Relaxed structures: P63/mmc Zr2InN(0001) on P63/mmc Pt2B(0001)

7 cells of Zr2InN(0001) on 9 of Pt2B(0001), with [1-540] along [11-20]; the film is strained by +0.9% and +0.9% in the plane and −0.8% along its normal. The learned potential PET-MAD placed the film on the substrate, for up to three pairs of terminations. DFT then relaxed up to 6 Å on each side of the interface, with the rest of the substrate held and the rest of the film rigid, and the same atoms of each slab alone.

The interface (27 B, 14 In, 14 N, 54 Pt and 28 Zr atoms), relaxed in r2SCAN+rVV10:
137
Lattice="8.7698 0 0 -4.3849 7.5949 0 0 0 40.96" pbc="T T F"
Pt 0.002 1.683 6.583
Pt 2.925 1.683 6.583
Pt 5.849 1.683 6.583
Pt -1.46 4.215 6.583
Pt 1.464 4.215 6.583
Pt 4.387 4.215 6.583
Pt -2.921 6.746 6.583
Pt 0.002 6.746 6.583
Pt 2.925 6.746 6.583
B 1.467 0.843 7.925
B 4.39 0.843 7.925
B 7.313 0.843 7.925
B 0.005 3.375 7.925
B 2.928 3.375 7.925
B 5.851 3.375 7.925
B -1.457 5.906 7.925
B 1.467 5.906 7.925
B 4.39 5.906 7.925
Pt 0.003 1.691 9.378
Pt 2.927 1.691 9.378
Pt 5.85 1.691 9.378
Pt -1.458 4.222 9.378
Pt 1.465 4.222 9.378
Pt 4.388 4.222 9.378
Pt -2.92 6.754 9.378
Pt 0.004 6.754 9.378
Pt 2.927 6.754 9.378
Pt 1.462 0.844 11.752
Pt 4.385 0.844 11.752
Pt 7.308 0.844 11.752
Pt 0 3.375 11.752
Pt 2.923 3.375 11.752
Pt 5.846 3.375 11.752
Pt -1.462 5.907 11.752
Pt 1.462 5.907 11.752
Pt 4.385 5.907 11.752
B 0 1.688 13.139
B 2.923 1.688 13.139
B 5.847 1.688 13.139
B -1.462 4.219 13.139
B 1.462 4.219 13.139
B 4.385 4.219 13.139
B -2.923 6.751 13.139
B 0 6.751 13.139
B 2.923 6.751 13.139
Pt 1.462 0.844 14.525
Pt 4.385 0.844 14.525
Pt 7.308 0.844 14.525
Pt 0 3.375 14.525
Pt 2.923 3.375 14.525
Pt 5.846 3.375 14.525
Pt -1.462 5.907 14.525
Pt 1.462 5.907 14.525
Pt 4.385 5.907 14.525
Pt 2.944 6.659 16.846
Pt 0.131 1.595 16.936
Pt 3.031 1.685 16.948
Pt 6.002 1.655 16.873
Pt 1.501 4.177 16.95
Pt 4.465 4.177 16.94
Pt -2.866 6.697 16.931
Pt 0.016 6.772 16.868
Pt -1.365 4.178 16.952
B 7.419 0.722 18.184
B 1.619 0.795 18.241
B 4.531 0.906 18.211
B 0.04 3.254 18.241
B 2.947 3.398 18.237
B 5.912 3.352 18.236
B -1.404 5.884 18.235
B 1.399 5.886 18.183
B 4.403 5.88 18.214
Pt 6.087 1.694 19.617
Pt 2.868 6.616 19.581
Pt -0.033 6.864 19.623
Pt 0.146 1.478 19.728
Pt 3.089 1.784 19.748
Pt -1.427 4.21 19.747
Pt 1.347 4.191 19.745
Pt 4.441 4.233 19.73
Pt -2.868 6.658 19.728
Zr 2.139 0.583 22.064
Zr 5.188 1.662 22.089
Zr -0.359 2.791 22.067
Zr 2.799 3.825 22.064
Zr 5.91 4.934 22.084
Zr 0.317 5.927 22.082
Zr 3.468 7.171 22.086
N 4.024 0.186 23.297
N 7.152 1.322 23.286
N 1.531 2.393 23.285
N 4.671 3.472 23.324
N -0.979 4.569 23.34
N 2.192 5.65 23.282
N -3.479 6.724 23.333
Zr 0.283 0.953 24.539
Zr 3.403 2.011 24.542
Zr 6.546 3.096 24.527
Zr 0.923 4.187 24.538
Zr 4.038 5.278 24.531
Zr -1.592 6.364 24.528
Zr 1.537 7.444 24.52
In 2.155 0.581 26.986
In 5.287 1.666 26.986
In -0.351 2.751 26.986
In 2.782 3.836 26.986
In 5.914 4.921 26.986
In 0.276 6.006 26.986
In 3.408 7.091 26.986
Zr 0.275 0.942 29.439
Zr 3.407 2.027 29.439
Zr 6.539 3.112 29.439
Zr 0.901 4.197 29.439
Zr 4.033 5.282 29.439
Zr -1.604 6.367 29.439
Zr 1.528 7.452 29.439
N 4.035 0.218 30.696
N 7.167 1.303 30.696
N 1.529 2.388 30.696
N 4.661 3.473 30.696
N -0.977 4.558 30.696
N 2.155 5.643 30.696
N -3.482 6.728 30.696
Zr 2.153 0.579 31.906
Zr 5.285 1.663 31.906
Zr -0.353 2.748 31.906
Zr 2.779 3.833 31.906
Zr 5.912 4.918 31.906
Zr 0.274 6.003 31.906
Zr 3.406 7.088 31.906
In 0.279 0.925 34.386
In 3.411 2.01 34.386
In 6.543 3.095 34.386
In 0.905 4.18 34.386
In 4.037 5.265 34.386
In -1.601 6.35 34.386
In 1.532 7.435 34.386

The strained slab of P63/mmc Zr2InN(0001) alone (14 In, 14 N and 28 Zr atoms), relaxed in r2SCAN+rVV10:
56
Lattice="8.7698 0 0 -4.3849 7.5949 0 0 0 25.6" pbc="T T F"
Zr 2.162 0.597 6.664
Zr 5.294 1.681 6.664
Zr -0.344 2.766 6.664
Zr 2.788 3.851 6.664
Zr -2.85 4.936 6.664
Zr 0.283 6.021 6.664
Zr 3.415 7.106 6.664
N 4.049 0.226 7.895
N 7.181 1.31 7.895
N 1.543 2.395 7.895
N 4.675 3.48 7.895
N -0.963 4.565 7.895
N 2.169 5.65 7.895
N -3.468 6.736 7.895
Zr 0.292 0.947 9.097
Zr 3.425 2.032 9.097
Zr 6.557 3.117 9.097
Zr 0.919 4.202 9.097
Zr 4.051 5.287 9.097
Zr -1.587 6.372 9.097
Zr 1.545 7.457 9.097
In 2.164 0.583 11.561
In 5.296 1.668 11.561
In -0.342 2.753 11.561
In 2.791 3.838 11.561
In 5.923 4.923 11.561
In 0.285 6.007 11.561
In 3.417 7.093 11.561
Zr 0.284 0.944 14.014
Zr 3.416 2.029 14.014
Zr 6.548 3.114 14.014
Zr 0.91 4.199 14.014
Zr 4.042 5.284 14.014
Zr -1.595 6.369 14.014
Zr 1.537 7.454 14.014
N 4.044 0.22 15.271
N 7.176 1.305 15.271
N 1.538 2.39 15.271
N 4.67 3.475 15.271
N -0.968 4.56 15.271
N 2.164 5.645 15.271
N -3.473 6.73 15.271
Zr 2.162 0.581 16.48
Zr 5.294 1.665 16.48
Zr -0.344 2.75 16.48
Zr 2.788 3.835 16.48
Zr 5.921 4.92 16.48
Zr 0.283 6.005 16.48
Zr 3.415 7.09 16.48
In 0.288 0.927 18.96
In 3.42 2.012 18.96
In 6.552 3.097 18.96
In 0.914 4.182 18.96
In 4.046 5.267 18.96
In -1.592 6.352 18.96
In 1.541 7.437 18.96
